Relaxed structures from a DFT study of interstitial H in amorphous In-W oxide (In:W = 14:1)

They can include metastable forms and reference structures, such as a clean host or a free molecule. Learned potentials proposed many of the starting structures, and made any amorphous part.

A periodic cell (HIn56O96W4, charge +1), relaxed in HSE06:
157
Lattice="12.7153 0 0 0 12.7153 0 0 0 12.7153" pbc="T T T"
O 12.51 0.072 0.021
In 2.985 1.514 0.067
O 11.287 4.172 0.088
O 5.284 0.986 0.17
In 7.601 4.509 0.158
In 0.611 4.586 0.286
O 2.815 12.169 0.296
In 6.267 8.001 0.401
In 4.815 11.563 0.428
O 4.631 9.434 0.471
O 1.103 2.494 0.612
O 9.706 6.552 0.655
O 2.434 5.349 0.895
In 11.582 11.194 0.869
In 8.575 10.616 0.981
O 8.088 8.618 1.13
O 1.148 8.241 1.453
O 5.03 6.958 1.642
In 3.25 8.129 1.555
O 5.952 4.041 1.682
O 7.523 1.018 1.948
O 8.616 4.254 1.908
O 10.466 9.039 1.945
In 5.495 2.014 1.969
O 11.103 2.112 2.046
O 9.969 11.829 2.012
In 4.165 5.104 2.079
In 10.709 4.209 2.179
W 9.43 7.54 2.165
O 3.344 1.551 2.349
O 0.125 4.383 2.507
O 5.083 11.864 2.475
In 1.353 2.533 2.673
In 9.605 1.028 2.843
O 12.579 11.029 2.842
O 10.632 6.354 3
O 7.868 6.88 2.96
O 3.056 6.676 3.226
O 2.842 3.946 3.312
In 0.737 9.135 3.291
O 2.778 9.371 3.306
O 8.124 10.57 3.27
In 7.252 4.882 3.354
In 6.913 12.222 3.411
In 1.398 5.548 3.603
O 5.585 9.077 3.642
In 10.321 10.512 3.744
O 5.31 5.328 4.042
In 4.213 10.637 3.995
O 5.465 2.357 4.089
O 9.839 3.583 4.103
O 9.45 8.43 4.154
In 3.763 0.927 4.347
In 4.745 7.329 4.273
O 8.284 0.746 4.53
O 0.832 1.681 4.475
O 0.469 7.179 4.486
In 7.443 8.835 4.479
In 0.267 12.387 4.487
O 10.797 12.471 4.561
O 2.537 11.974 4.733
O 11.814 9.375 4.783
In 11.076 7.275 4.93
O 5.434 12.32 4.921
In 3.927 4.087 5.096
In 7.09 2.253 5.424
O 7.636 4.332 5.422
O 1.803 4.836 5.657
W 9.95 3.904 5.848
O 6.389 7.497 5.806
O 3.226 2.275 5.906
O 9.812 5.784 5.886
H 3.199 8.467 5.893
O 11.663 3.553 5.984
O 3.501 7.551 6.006
O 7.506 10.225 6.085
O 4.335 10.151 6.201
In 9.735 0.264 6.323
O 9.067 2.391 6.447
In 1.04 2.906 6.404
In 1.401 6.933 6.428
O 0.361 11.555 6.432
O 4.979 4.502 6.827
In 2.504 11.141 6.754
In 5.938 11.762 6.846
In 6.739 5.713 6.86
O 1.458 9.059 6.937
In 12.086 9.628 6.851
O 10.113 10.77 6.925
O 6.161 1.362 7
O 11.776 7.324 6.97
O 11.277 1.017 7.487
In 5.061 8.674 7.493
O 8.094 12.305 7.54
O 9.012 8.399 7.557
W 8.556 10.113 7.647
O 4.034 12.457 7.61
In 4.247 1.909 7.714
O 1.355 1.477 7.939
O 9.969 4.292 7.966
In 10.08 6.475 7.996
O 2.126 6.223 8.21
O 5.499 6.818 8.295
In 0.057 12.545 8.334
O 0.282 3.893 8.366
In 3.92 5.3 8.429
O 6.548 10.225 8.353
In 11.226 2.705 8.712
O 8.029 5.98 8.682
In 7.311 1.259 8.816
O 1.837 11.397 8.813
O 12.131 9.617 8.887
O 3.389 3.305 9.008
O 6.721 3.328 8.988
O 3.684 9.004 9.013
In 1.557 9.207 9.123
O 9.307 2.008 9.458
In 0.543 5.706 9.456
O 8.848 10.299 9.479
O 5.143 1.191 9.597
In 8.538 3.998 9.599
In 3.638 12.345 9.695
In 1.463 2.626 9.797
O 11.15 5.87 9.846
O 11.519 12.026 9.939
In 6.538 6.699 10.121
O 0.797 7.599 10.192
O 4.842 5.281 10.348
O 7.712 0.008 10.47
O 12.178 2.231 10.531
In 10.944 9.993 10.527
In 6.918 10.72 10.522
In 9.852 0.216 10.649
In 5.261 3.059 10.604
O 2.244 0.841 10.765
O 4.844 11.168 10.878
O 1.46 4.564 10.97
O 6.257 8.646 10.965
O 10.139 7.891 11.132
In 4.07 9.137 11.061
O 2.098 9.942 11.139
O 9.16 5.033 11.31
W 10.586 6.267 11.609
O 7.107 2.909 11.7
In 3.292 5.382 11.725
In 1.24 11.748 11.714
O 3.1 7.478 12.031
O 3.871 3.309 12.126
O 6.813 6.233 12.111
In 0.957 8.277 12.12
O 12.416 9.989 12.116
O 9.876 10.977 12.063
O 12.247 6.488 12.31
O 9.584 1.226 12.402
In 7.445 0.921 12.455
In 11.6 1.971 12.624
O 6.979 11.372 12.665

A periodic cell (HIn56O96W4, charge +1), relaxed in r2SCAN:
157
Lattice="12.7153 0 0 0 12.7153 0 0 0 12.7153" pbc="T T T"
O 5.252 0.975 0.143
O 11.222 4.148 0.063
O 12.519 0.032 0.18
In 2.951 1.518 0.175
In 0.57 4.502 0.153
In 7.596 4.502 0.172
In 6.278 7.934 0.337
In 4.757 11.56 0.429
O 2.716 12.144 0.443
O 4.672 9.39 0.458
O 1.075 2.481 0.686
O 9.678 6.539 0.671
In 11.437 11.153 0.818
O 4.78 6.577 0.878
O 2.292 5.328 1.004
In 8.488 10.625 1.085
O 8.021 8.615 1.191
In 3.276 8.133 1.429
O 1.049 7.911 1.595
O 6.003 4.02 1.721
O 7.575 0.963 1.935
In 5.53 1.988 1.941
O 8.623 4.211 1.924
O 10.435 9.033 1.964
O 11.156 2.113 2.096
O 9.981 11.74 2.147
In 10.692 4.21 2.188
In 4.181 5.012 2.16
W 9.408 7.533 2.168
H 1.1 11.493 2.155
O 3.349 1.736 2.41
O 0.048 4.458 2.468
O 5.069 11.901 2.463
O 0.301 11.218 2.651
In 9.631 1.025 2.833
In 1.325 2.721 2.778
In 1.341 5.989 2.914
O 10.624 6.358 3.024
O 7.832 6.847 2.987
O 2.736 9.584 2.951
O 3.242 6.842 3.094
In 0.782 9.123 3.309
O 8.021 10.563 3.339
O 2.686 4.219 3.449
In 7.279 4.819 3.416
In 6.868 12.295 3.481
O 5.544 8.973 3.565
In 4.203 10.601 3.945
O 5.661 2.104 4.03
In 10.123 10.523 3.98
O 9.824 3.541 4.134
O 5.291 5.26 4.065
O 9.439 8.435 4.239
In 3.79 0.967 4.38
In 4.756 7.284 4.421
O 0.54 7.175 4.457
In 7.396 8.797 4.532
O 10.933 12.497 4.518
O 8.38 0.669 4.562
O 0.886 1.752 4.553
O 11.888 9.481 4.612
In 0.352 12.467 4.559
O 2.533 11.977 4.719
In 11.118 7.249 4.905
O 5.362 12.207 4.945
In 3.685 4.37 5.302
In 7.165 2.191 5.468
O 7.641 4.286 5.482
O 6.413 7.425 5.833
O 3.306 2.325 5.912
W 9.976 3.878 5.892
O 9.846 5.766 5.889
O 11.682 3.49 6.034
O 1.754 4.766 6.034
O 3.59 6.948 6.082
O 7.42 10.234 6.133
O 4.285 10.038 6.166
In 9.889 0.272 6.313
In 1.498 6.876 6.41
O 9.101 2.344 6.506
In 1.048 2.852 6.518
O 0.37 11.557 6.457
O 10.095 10.671 6.587
In 12.082 9.62 6.767
In 2.488 11.101 6.757
In 6.701 5.624 6.912
O 11.743 7.406 6.939
O 1.468 9.024 6.918
In 5.794 11.602 6.872
O 6.265 1.161 6.999
O 4.99 4.319 6.957
In 4.585 8.358 7.346
O 11.35 0.997 7.59
O 9.014 8.46 7.617
O 3.981 12.475 7.57
In 4.405 1.995 7.685
W 8.566 10.212 7.662
O 8.438 12.292 7.657
O 1.372 1.435 8.046
O 9.971 4.285 7.986
In 10.043 6.517 7.979
O 5.454 6.759 8.319
O 2.169 6.408 8.383
In 0.066 12.455 8.436
O 0.289 3.903 8.479
In 3.868 5.263 8.521
O 6.677 10.456 8.453
O 8.022 5.957 8.677
In 7.393 1.181 8.811
In 11.256 2.712 8.811
O 12.112 9.894 8.801
O 1.87 11.378 8.854
O 6.725 3.247 8.953
O 3.603 9.045 9.011
O 3.442 3.262 9.104
In 1.471 9.214 9.136
O 9.358 1.98 9.538
In 0.558 5.755 9.506
O 8.985 10.328 9.502
O 5.178 1.166 9.588
In 8.519 3.963 9.589
In 3.631 12.393 9.673
O 11.127 5.833 9.837
In 1.503 2.637 9.863
In 6.556 6.716 10.098
O 0.456 7.724 10.158
O 11.691 12.04 10.216
O 4.897 5.273 10.433
In 10.925 9.903 10.534
O 7.738 12.707 10.512
O 12.232 2.263 10.646
In 6.921 10.721 10.572
In 9.875 0.15 10.695
In 5.228 3.026 10.652
O 2.271 0.85 10.856
O 6.203 8.653 10.937
O 4.793 11.186 10.913
O 1.582 4.633 10.987
In 4.011 9.173 11.045
O 10.081 7.842 11.12
O 2.009 9.951 11.193
O 9.178 4.934 11.314
W 10.553 6.199 11.589
O 7.104 2.892 11.707
In 1.181 11.789 11.704
In 3.446 5.474 11.937
O 7.086 6.297 12.045
O 2.884 7.543 11.965
O 9.791 10.93 12.102
In 0.844 8.209 12.154
O 12.315 9.869 12.198
O 3.896 3.344 12.27
O 12.23 6.433 12.31
In 7.451 0.902 12.463
O 9.606 1.136 12.493
In 11.603 1.927 12.688
O 6.932 11.359 12.691

A periodic cell (HIn56O96W4, charge +1), relaxed in HSE06:
157
Lattice="12.7153 0 0 0 12.7153 0 0 0 12.7153" pbc="T T T"
O 11.28 4.043 0.077
O 12.489 12.695 0.087
O 5.288 0.991 0.187
In 3.025 1.581 0.214
In 0.587 4.465 0.156
In 7.609 4.538 0.157
In 6.302 7.912 0.29
O 4.707 9.402 0.498
In 4.801 11.582 0.49
O 2.785 12.22 0.514
O 9.679 6.561 0.619
O 1.115 2.451 0.721
In 11.419 11.111 0.757
O 4.811 6.561 0.853
O 2.301 5.312 0.987
In 8.473 10.633 1.097
O 8.015 8.63 1.158
In 3.31 8.145 1.449
O 1.056 7.904 1.619
O 6.024 4.031 1.739
O 7.617 0.918 1.928
O 8.635 4.244 1.903
O 10.418 9.027 1.946
In 5.598 2.012 1.954
O 11.132 2.068 2.098
W 9.412 7.521 2.123
O 10.017 11.704 2.132
In 10.707 4.167 2.161
In 4.195 5.017 2.155
H 1.124 11.469 2.199
O 3.412 1.795 2.441
O 0.059 4.458 2.459
O 5.06 11.9 2.527
O 0.314 11.209 2.672
In 9.638 0.962 2.83
In 1.348 2.735 2.802
In 1.362 5.995 2.884
O 7.843 6.841 2.899
O 10.618 6.376 2.987
O 2.728 9.581 2.965
O 3.284 6.84 3.068
In 0.784 9.112 3.32
O 2.677 4.251 3.443
In 7.3 4.855 3.419
O 8.025 10.599 3.357
In 6.855 12.327 3.537
O 5.535 8.979 3.645
In 10.143 10.5 3.948
O 5.774 1.905 4.013
In 4.189 10.568 3.985
O 9.87 3.634 4.13
O 5.275 5.199 4.052
O 9.435 8.443 4.21
In 3.84 0.915 4.357
O 0.531 7.151 4.426
In 4.798 7.241 4.432
In 7.411 8.827 4.547
O 10.95 12.445 4.535
O 8.422 0.666 4.574
O 0.857 1.747 4.552
O 11.9 9.465 4.631
In 0.358 12.455 4.574
O 2.527 11.981 4.75
In 11.1 7.255 4.867
O 5.354 12.114 4.998
In 3.662 4.352 5.298
In 7.204 2.176 5.495
O 7.645 4.256 5.457
O 6.555 7.259 5.628
O 3.373 2.295 5.864
W 9.977 3.92 5.881
O 9.822 5.803 5.894
O 11.679 3.574 6.04
O 1.738 4.708 6.042
O 3.49 6.915 5.979
O 4.209 9.988 6.242
O 7.434 10.203 6.194
In 9.933 0.281 6.32
In 1.389 6.804 6.388
O 9.146 2.368 6.479
In 1 2.831 6.505
O 0.362 11.552 6.494
O 10.126 10.674 6.65
In 12.095 9.602 6.795
In 2.453 11.121 6.797
O 4.992 4.339 6.932
In 6.686 5.643 6.88
O 11.786 7.375 6.875
In 5.725 11.497 6.908
O 6.272 1.149 7.003
O 1.506 9.005 6.992
In 4.105 8.275 7.421
O 11.427 1.108 7.502
O 3.958 12.45 7.607
In 4.396 1.959 7.669
O 9.053 8.493 7.658
W 8.587 10.243 7.693
O 8.534 12.309 7.694
O 1.417 1.465 8.031
O 9.962 4.326 7.986
In 10.031 6.555 7.952
O 5.374 6.83 8.227
O 2.2 6.386 8.321
In 0.065 12.553 8.434
O 0.285 3.916 8.512
In 3.879 5.22 8.499
O 6.711 10.573 8.487
O 7.96 5.971 8.641
In 7.378 1.173 8.805
In 11.242 2.75 8.814
O 12.051 9.695 8.837
O 1.809 11.426 8.912
O 6.72 3.236 8.978
O 3.453 3.243 9.084
O 3.499 9.116 9.132
In 1.389 9.286 9.236
O 9.346 2.016 9.501
In 0.601 5.755 9.511
O 8.921 10.309 9.541
O 5.168 1.175 9.582
In 8.502 3.997 9.553
In 3.64 12.409 9.698
O 11.145 5.943 9.776
In 1.513 2.644 9.858
In 6.486 6.766 10.02
O 11.533 12.004 10.031
O 0.611 7.663 10.228
O 4.865 5.312 10.395
O 7.715 0.026 10.521
In 10.856 9.934 10.525
In 9.839 0.19 10.649
O 12.25 2.187 10.601
In 5.249 3.038 10.637
In 6.9 10.748 10.593
O 2.318 0.884 10.89
O 6.154 8.666 10.925
O 1.595 4.62 10.995
O 4.769 11.209 10.958
O 10.004 7.866 11.071
In 3.981 9.213 11.129
O 9.231 4.938 11.268
O 1.973 9.992 11.306
W 10.532 6.261 11.516
O 7.098 2.914 11.738
In 1.314 11.862 11.789
In 3.46 5.505 11.938
O 7.081 6.287 11.953
O 2.891 7.577 12.041
O 9.756 10.958 12.105
O 3.937 3.377 12.247
In 0.826 8.196 12.209
O 12.206 9.759 12.18
O 12.174 6.41 12.282
O 9.619 1.15 12.446
In 7.476 0.927 12.468
In 11.609 1.897 12.679
O 6.934 11.374 12.695

A periodic cell (HIn56O96W4, charge +1), relaxed in r2SCAN:
157
Lattice="12.7153 0 0 0 12.7153 0 0 0 12.7153" pbc="T T T"
In 2.99 1.512 0.077
O 11.297 4.238 0.122
O 12.537 0.117 0.198
O 5.259 0.984 0.168
In 7.633 4.492 0.193
O 2.771 12.154 0.243
In 0.64 4.587 0.254
In 6.28 7.97 0.373
In 4.77 11.545 0.411
O 4.618 9.377 0.479
O 1.117 2.521 0.606
O 9.731 6.558 0.688
O 4.797 6.641 0.948
In 11.551 11.215 0.931
O 2.345 5.452 1.01
In 8.54 10.637 1.007
O 8.06 8.628 1.164
H 0.283 7.34 1.522
In 3.23 8.025 1.486
O 0.85 8.124 1.54
O 6.023 4.004 1.712
O 8.674 4.214 1.94
O 10.44 9.079 1.938
O 7.504 1.029 1.967
In 5.478 1.99 1.995
O 11.178 2.128 2.091
In 4.193 5.026 2.1
O 9.918 11.861 2.057
In 10.751 4.233 2.243
W 9.422 7.556 2.181
O 3.328 1.522 2.361
O 5.089 11.799 2.451
O 0.144 4.4 2.571
In 1.324 2.528 2.677
In 9.606 1.094 2.875
O 7.836 6.848 2.92
O 12.543 11.028 2.878
O 10.676 6.37 3.023
O 2.704 9.465 2.987
O 3.145 6.737 3.207
O 2.868 3.929 3.339
O 8.083 10.539 3.289
In 7.297 4.837 3.388
In 0.737 9.191 3.438
In 6.896 12.222 3.424
O 5.514 8.924 3.546
In 1.471 5.549 3.638
In 10.273 10.525 3.784
In 4.194 10.562 3.936
O 5.328 5.316 4.008
O 5.429 2.369 4.127
O 9.833 3.45 4.13
O 9.438 8.398 4.16
In 3.71 0.907 4.382
In 7.405 8.795 4.449
O 0.908 1.667 4.502
O 0.546 7.203 4.531
In 4.719 7.277 4.495
In 0.251 12.406 4.497
O 8.271 0.721 4.552
O 10.791 12.502 4.575
O 2.519 11.892 4.683
O 11.78 9.354 4.784
O 5.394 12.311 4.906
In 11.098 7.245 4.965
In 3.969 4.077 5.142
In 7.084 2.235 5.44
O 7.666 4.302 5.451
O 1.854 4.835 5.692
O 6.49 7.432 5.805
W 9.973 3.828 5.887
O 9.868 5.711 5.88
O 3.219 2.263 5.959
O 11.689 3.427 6.016
O 4.355 10.123 6.149
O 7.448 10.2 6.065
O 3.708 7.166 6.255
In 9.713 0.216 6.351
In 1.083 2.902 6.45
In 1.647 6.999 6.429
O 0.354 11.549 6.419
O 9.054 2.339 6.51
In 2.518 11.128 6.723
In 12.047 9.618 6.847
O 10.061 10.708 6.844
In 5.914 11.724 6.839
O 5.045 4.366 6.898
In 6.787 5.658 6.914
O 1.453 9.081 6.914
O 6.191 1.32 7.016
O 11.687 7.405 7.027
In 4.907 8.563 7.434
O 11.197 0.889 7.636
O 8.939 8.347 7.562
W 8.502 10.071 7.64
O 8.08 12.264 7.566
O 4.037 12.481 7.587
In 4.331 1.976 7.738
O 1.274 1.465 7.998
O 9.992 4.247 7.983
In 10.082 6.443 8.023
O 2.149 6.287 8.311
O 5.581 6.795 8.323
O 0.303 3.921 8.379
In 3.951 5.349 8.434
O 6.548 10.206 8.379
In 0.039 12.439 8.385
In 11.269 2.669 8.745
O 8.091 5.936 8.733
In 7.337 1.239 8.834
O 1.895 11.409 8.792
O 12.143 9.968 8.853
O 6.727 3.326 8.987
O 3.645 8.949 9.038
O 3.425 3.342 9.06
In 1.534 9.255 9.091
O 9.338 1.979 9.517
In 0.557 5.738 9.477
O 8.9 10.285 9.48
O 5.158 1.209 9.637
In 8.553 3.955 9.656
In 3.634 12.385 9.688
In 1.482 2.676 9.82
O 11.169 5.776 9.899
In 6.597 6.715 10.141
O 0.498 7.729 10.052
O 11.734 12.119 10.238
O 4.862 5.343 10.416
In 10.913 9.983 10.546
In 6.921 10.712 10.519
O 7.738 12.708 10.496
O 12.2 2.341 10.615
In 5.239 3.105 10.638
In 9.889 0.211 10.725
O 2.243 0.897 10.771
O 4.828 11.174 10.876
O 1.547 4.646 10.996
O 6.224 8.654 10.975
O 10.159 7.849 11.128
In 4.023 9.174 11.071
O 2.022 10.003 11.112
O 9.22 4.954 11.373
W 10.613 6.211 11.64
In 1.115 11.837 11.646
O 7.12 2.919 11.687
In 3.392 5.493 11.888
O 2.844 7.581 12.023
In 0.857 8.33 11.999
O 7.064 6.286 12.095
O 9.844 11.012 12.077
O 12.341 9.977 12.177
O 3.908 3.378 12.261
O 12.298 6.53 12.366
In 7.425 0.922 12.465
O 9.575 1.252 12.478
In 11.602 1.996 12.668
O 6.942 11.365 12.671

A periodic cell (HIn56O96W4, charge +1), relaxed in HSE06:
157
Lattice="12.7153 0 0 0 12.7153 0 0 0 12.7153" pbc="T T T"
O 12.512 0.077 0.094
In 3 1.51 0.081
O 11.298 4.214 0.104
O 5.274 0.984 0.188
In 7.608 4.511 0.176
In 0.634 4.558 0.28
O 2.807 12.166 0.299
In 6.305 7.989 0.371
In 4.805 11.556 0.439
O 4.652 9.414 0.463
O 1.114 2.491 0.632
O 9.737 6.557 0.697
O 2.433 5.37 0.907
In 11.568 11.196 0.918
In 8.56 10.627 1.011
O 8.093 8.623 1.146
O 5.018 6.864 1.48
H 0.264 7.359 1.53
O 0.855 8.121 1.544
In 3.301 8.078 1.532
O 5.975 4.014 1.687
O 8.635 4.241 1.922
O 7.512 1.007 1.954
In 5.497 1.999 1.994
O 10.453 9.066 1.971
O 11.106 2.131 2.058
In 4.177 5.067 2.08
O 9.946 11.837 2.056
In 10.726 4.231 2.208
W 9.431 7.551 2.192
O 3.343 1.539 2.371
O 0.147 4.407 2.525
O 5.083 11.822 2.483
In 1.364 2.529 2.692
In 9.587 1.054 2.839
O 7.878 6.856 2.946
O 12.574 11.028 2.874
O 10.683 6.389 3.028
O 2.704 9.468 3.025
O 3.045 6.725 3.204
O 2.857 3.948 3.321
O 8.089 10.554 3.296
In 7.264 4.862 3.367
In 0.731 9.179 3.438
In 6.898 12.222 3.442
O 5.523 9.001 3.646
In 1.424 5.526 3.675
In 10.283 10.512 3.784
O 5.3 5.286 4.014
In 4.18 10.583 3.972
O 5.469 2.321 4.107
O 9.866 3.579 4.122
O 9.431 8.424 4.176
In 3.759 0.891 4.366
In 4.726 7.265 4.373
O 8.285 0.746 4.527
O 0.843 1.671 4.489
In 7.412 8.837 4.513
In 0.247 12.392 4.511
O 0.509 7.189 4.553
O 10.795 12.464 4.587
O 2.526 11.915 4.715
O 11.798 9.37 4.806
O 5.407 12.283 4.93
In 11.071 7.27 4.979
In 3.937 4.074 5.13
In 7.096 2.234 5.444
O 7.643 4.303 5.421
O 1.833 4.789 5.679
O 6.458 7.423 5.769
O 3.229 2.246 5.915
W 9.967 3.887 5.873
O 9.809 5.76 5.904
O 11.679 3.532 6.01
O 3.673 7.162 6.125
O 7.469 10.234 6.118
O 4.327 10.133 6.197
In 9.761 0.252 6.352
In 1.052 2.881 6.431
In 1.639 7.007 6.4
O 0.353 11.544 6.446
O 9.08 2.379 6.465
In 2.497 11.13 6.75
O 5.038 4.366 6.865
In 6.756 5.672 6.868
O 1.452 9.069 6.943
In 12.044 9.613 6.89
O 10.097 10.73 6.921
In 5.893 11.704 6.861
O 6.184 1.308 7.008
O 11.635 7.418 7.026
In 4.772 8.486 7.368
O 11.29 1 7.534
O 8.916 8.413 7.635
O 8.17 12.325 7.577
O 4.015 12.466 7.602
In 4.295 1.929 7.71
W 8.521 10.141 7.698
O 1.349 1.459 7.969
O 9.981 4.287 7.993
In 10.031 6.484 8.024
O 2.133 6.208 8.231
O 5.527 6.782 8.284
O 0.292 3.875 8.38
In 3.934 5.287 8.393
O 6.598 10.356 8.423
In 0.059 12.512 8.367
In 11.238 2.698 8.745
O 8.037 5.95 8.711
In 7.334 1.241 8.819
O 1.861 11.396 8.818
O 12.15 9.739 8.922
O 3.405 3.303 9.021
O 6.736 3.31 9.004
O 3.647 8.932 9.046
In 1.539 9.234 9.119
In 0.545 5.696 9.431
O 9.327 2.005 9.493
O 8.902 10.325 9.532
O 5.149 1.194 9.606
In 8.547 3.983 9.64
In 3.638 12.37 9.691
In 1.476 2.628 9.808
O 11.173 5.828 9.9
In 6.539 6.719 10.105
O 0.733 7.614 10.131
O 11.582 12.068 10.052
O 4.815 5.321 10.362
O 7.719 0.027 10.504
In 6.913 10.745 10.54
O 12.194 2.273 10.581
In 5.258 3.071 10.606
In 10.926 10.008 10.559
In 9.854 0.216 10.682
O 2.241 0.849 10.782
O 4.822 11.178 10.89
O 1.471 4.586 10.975
O 6.237 8.65 10.963
In 4.059 9.162 11.073
O 2.075 9.964 11.145
O 10.181 7.859 11.17
O 9.193 5.014 11.354
W 10.624 6.23 11.645
O 7.106 2.921 11.707
In 3.291 5.399 11.743
In 1.212 11.781 11.721
In 0.928 8.303 12.038
O 3.872 3.319 12.141
O 6.885 6.239 12.075
O 2.971 7.539 12.112
O 9.885 10.99 12.114
O 12.407 9.977 12.169
O 9.582 1.235 12.436
O 12.295 6.515 12.383
In 7.436 0.935 12.468
In 11.595 1.972 12.646
O 6.97 11.368 12.675

A periodic cell (HIn56O96W4, charge -1), relaxed in r2SCAN:
157
Lattice="12.7153 0 0 0 12.7153 0 0 0 12.7153" pbc="T T T"
In 2.983 1.559 0.105
O 11.277 4.105 0.053
In 0.618 4.486 0.149
O 12.507 0.063 0.194
O 5.251 1.021 0.158
In 7.605 4.524 0.208
O 2.75 12.213 0.286
In 6.353 8.021 0.447
O 4.436 9.488 0.404
In 4.747 11.588 0.401
O 1.107 2.474 0.653
O 9.902 6.354 0.767
O 4.756 6.68 0.859
O 8.687 8.508 0.865
In 11.509 11.166 0.918
O 2.321 5.346 1.003
In 8.429 10.581 0.982
In 3.245 8.184 1.49
H 6.639 9.376 1.51
O 1.058 7.892 1.6
O 6.005 4.073 1.71
O 7.515 0.992 1.938
In 5.526 2.038 1.964
O 8.618 4.181 1.97
O 9.874 11.766 2.04
O 11.116 2.104 2.074
In 4.21 5.102 2.141
In 10.713 4.224 2.177
W 9.589 7.578 2.185
O 10.846 8.937 2.164
O 3.355 1.691 2.383
O 0.094 4.424 2.458
O 5.054 11.852 2.454
In 1.37 2.689 2.743
In 9.593 1.028 2.843
O 7.863 6.954 2.831
In 1.352 5.986 2.926
O 12.546 11.081 2.869
O 10.688 6.253 3.09
O 2.657 9.55 3.073
O 3.254 6.843 3.15
In 0.642 9.162 3.259
O 8.087 10.484 3.275
O 2.742 4.191 3.403
In 7.31 4.947 3.41
In 6.889 12.186 3.404
O 5.489 8.987 3.665
In 10.313 10.502 3.802
O 5.325 5.331 4.047
In 4.158 10.612 3.974
O 5.512 2.31 4.062
O 9.858 3.462 4.139
O 9.467 8.376 4.156
In 3.782 0.961 4.367
In 7.424 8.745 4.43
O 8.278 0.675 4.527
O 0.874 1.723 4.506
O 0.575 7.151 4.489
In 4.719 7.31 4.546
In 0.296 12.432 4.478
O 10.807 12.494 4.559
O 2.542 11.993 4.723
O 11.818 9.333 4.79
O 5.417 12.278 4.912
In 11.155 7.2 4.957
In 3.79 4.262 5.217
In 7.112 2.236 5.391
O 7.676 4.312 5.454
O 6.526 7.376 5.793
O 3.26 2.304 5.916
W 9.966 3.815 5.89
O 9.889 5.7 5.903
O 1.888 4.798 6.012
O 11.667 3.377 6.075
O 7.451 10.149 6.064
O 4.329 10.13 6.192
In 9.716 0.196 6.327
O 3.693 7.113 6.288
In 1.603 6.928 6.408
O 0.356 11.555 6.41
O 9.04 2.308 6.492
In 1.077 2.902 6.47
In 2.5 11.133 6.745
In 12.084 9.595 6.829
O 10.06 10.688 6.81
In 5.911 11.713 6.848
O 5.018 4.38 6.922
O 1.463 9.05 6.947
O 6.214 1.328 6.978
In 6.77 5.634 6.956
O 11.729 7.365 7.023
In 4.861 8.57 7.464
O 8.073 12.241 7.537
O 8.97 8.325 7.57
W 8.515 10.047 7.625
O 4.034 12.518 7.569
O 11.143 0.837 7.692
In 4.377 2.043 7.69
O 1.225 1.461 7.999
O 9.948 4.218 7.984
In 10.091 6.417 8.03
O 5.56 6.823 8.342
O 0.263 3.937 8.439
In 3.885 5.386 8.436
O 2.124 6.427 8.405
O 6.542 10.19 8.369
In 0.015 12.407 8.402
In 7.358 1.245 8.79
In 11.261 2.657 8.759
O 8.07 5.943 8.756
O 12.111 9.97 8.831
O 1.881 11.405 8.807
O 6.735 3.326 8.956
O 3.416 3.352 9.037
O 3.617 9.016 9.044
In 1.494 9.215 9.133
O 9.333 1.97 9.536
In 0.517 5.779 9.518
O 8.899 10.279 9.462
O 5.168 1.235 9.598
In 8.546 3.952 9.661
In 3.626 12.428 9.657
In 1.479 2.682 9.807
O 11.108 5.755 9.877
O 0.385 7.77 10.134
In 6.581 6.745 10.17
O 11.744 12.064 10.273
O 4.889 5.334 10.399
O 7.727 12.703 10.442
In 6.887 10.717 10.49
O 12.213 2.271 10.612
In 5.231 3.117 10.611
In 10.938 9.902 10.577
In 9.876 0.14 10.699
O 2.254 0.915 10.776
O 4.803 11.211 10.85
O 1.582 4.635 10.962
O 6.207 8.681 11.007
In 3.973 9.197 11.07
O 1.951 9.994 11.149
O 10.144 7.806 11.194
O 9.176 4.924 11.383
O 7.101 2.94 11.693
W 10.587 6.162 11.68
In 1.135 11.845 11.663
In 3.435 5.525 11.908
O 2.829 7.542 11.907
O 7.091 6.349 12.134
In 0.834 8.223 12.145
O 9.808 10.967 12.06
O 3.908 3.398 12.231
O 12.322 6.388 12.272
O 12.289 9.858 12.251
In 7.423 0.927 12.426
O 9.562 1.188 12.451
O 6.923 11.446 12.62
In 11.582 1.932 12.665
